Relaxed structures: Fm-3m RbCl(110) on F-43m BeSe(110)

2 cells of RbCl(110) on 3 of BeSe(110), with [001] along [1-1-2]; the film is strained by −3.6% and −3.6% in the plane and +3.1% along its normal. The learned potential PET-MAD placed the film on the substrate, for up to three pairs of terminations. DFT then relaxed up to 6 Å on each side of the interface, with the rest of the substrate held and the rest of the film rigid, and the same atoms of each slab alone.

The interface (30 Be, 16 Cl, 16 Rb and 30 Se atoms), relaxed in r2SCAN+rVV10:
92
Lattice="3.6455 5.1555 0 -7.291 5.1555 0 0 0 50.4" pbc="T T F"
Se 0.002 1.208 7.001
Se -3.643 6.363 7.001
Se 0.002 6.363 7.001
Be -1.821 2.209 7.549
Be -5.466 7.365 7.549
Be -1.821 7.365 7.549
Be 0.003 0.011 8.879
Se -5.467 3.871 8.941
Se -1.821 3.871 8.941
Se 1.824 3.871 8.941
Be -3.643 5.167 8.879
Be 0.003 5.167 8.879
Se 0.001 1.28 10.748
Se -3.645 6.436 10.748
Se 0.001 6.436 10.748
Be -1.821 2.573 10.77
Be -5.467 7.729 10.77
Be -1.821 7.729 10.77
Be 0 0 12.57
Se -5.468 3.867 12.57
Se -1.823 3.867 12.57
Se 1.823 3.867 12.57
Be -3.646 5.155 12.57
Be 0 5.155 12.57
Se 0 1.289 14.392
Be -1.823 2.578 14.392
Be 1.823 2.578 14.392
Se -3.646 6.444 14.392
Se 0 6.444 14.392
Be -1.823 7.733 14.392
Be 0 0 16.215
Se -5.468 3.867 16.215
Se -1.823 3.867 16.215
Se 1.823 3.867 16.215
Be -3.646 5.155 16.215
Be 0 5.155 16.215
Se 0 1.289 18.038
Be -1.823 2.578 18.038
Be 1.823 2.578 18.038
Se -3.646 6.444 18.038
Se 0 6.444 18.038
Be -1.823 7.733 18.038
Be -0.001 5.155 19.843
Be -3.643 10.308 19.841
Se -1.822 3.861 19.864
Se 1.827 3.859 19.863
Be -3.645 5.152 19.856
Se -1.824 9.012 19.867
Se 0.005 1.31 21.662
Be -1.818 2.604 21.741
Se -3.642 6.432 21.707
Se -0.003 6.464 21.673
Be -5.453 7.729 21.718
Be -1.837 7.744 21.735
Be -0.019 4.793 23.038
Be -3.642 10.02 23.1
Be -3.628 4.841 23.211
Se -1.806 3.772 23.629
Se 1.828 3.813 23.568
Se -1.84 8.961 23.599
Cl -3.498 4.941 26.642
Cl -0.125 1.763 26.723
Rb -1.561 7.4 26.749
Rb 1.765 4.322 26.922
Rb -1.796 3.341 29.014
Rb -5.412 5.904 29.06
Cl 0.054 5.898 29.099
Cl -3.516 8.437 29.118
Cl 0.073 2.031 31.482
Cl -3.573 4.609 31.482
Rb 1.896 4.609 31.482
Rb -1.75 7.186 31.482
Rb -1.75 3.32 33.871
Rb -5.395 5.898 33.871
Cl 0.073 5.898 33.871
Cl -3.572 8.475 33.871
Cl 0.073 2.031 36.259
Cl -3.573 4.609 36.259
Rb 1.896 4.609 36.259
Rb -1.75 7.186 36.259
Rb -1.75 3.32 38.648
Rb -5.395 5.898 38.648
Cl 0.073 5.898 38.648
Cl -3.572 8.475 38.648
Cl 0.075 2.043 41.081
Cl -3.571 4.621 41.081
Rb 1.904 4.614 41.054
Rb -1.742 7.191 41.054
Rb -1.753 3.324 43.373
Rb -5.399 5.902 43.373
Cl 0.079 5.897 43.375
Cl -3.567 8.475 43.375

The strained slab of Fm-3m RbCl(110) alone (16 Cl and 16 Rb atoms), relaxed in r2SCAN+rVV10:
32
Lattice="3.6455 5.1555 0 -7.291 5.1555 0 0 0 30.24" pbc="T T F"
Cl 0.081 2.026 6.814
Cl -3.565 4.604 6.814
Rb 1.896 4.607 6.812
Rb -1.749 7.185 6.812
Rb -1.743 3.317 9.131
Rb -5.388 5.895 9.131
Cl 0.076 5.899 9.102
Cl -3.57 8.477 9.102
Cl 0.077 2.027 11.536
Cl -3.568 4.605 11.536
Rb 1.9 4.605 11.536
Rb -1.746 7.183 11.536
Rb -1.746 3.316 13.925
Rb -5.391 5.894 13.925
Cl 0.077 5.894 13.925
Cl -3.568 8.472 13.925
Cl 0.077 2.027 16.313
Cl -3.568 4.605 16.313
Rb 1.9 4.605 16.313
Rb -1.746 7.183 16.313
Rb -1.746 3.316 18.702
Rb -5.391 5.894 18.702
Cl 0.077 5.894 18.702
Cl -3.568 8.472 18.702
Cl 0.079 2.039 21.135
Cl -3.566 4.617 21.135
Rb 1.908 4.61 21.108
Rb -1.738 7.188 21.108
Rb -1.749 3.32 23.427
Rb -5.395 5.898 23.427
Cl 0.083 5.893 23.428
Cl -3.563 8.471 23.428
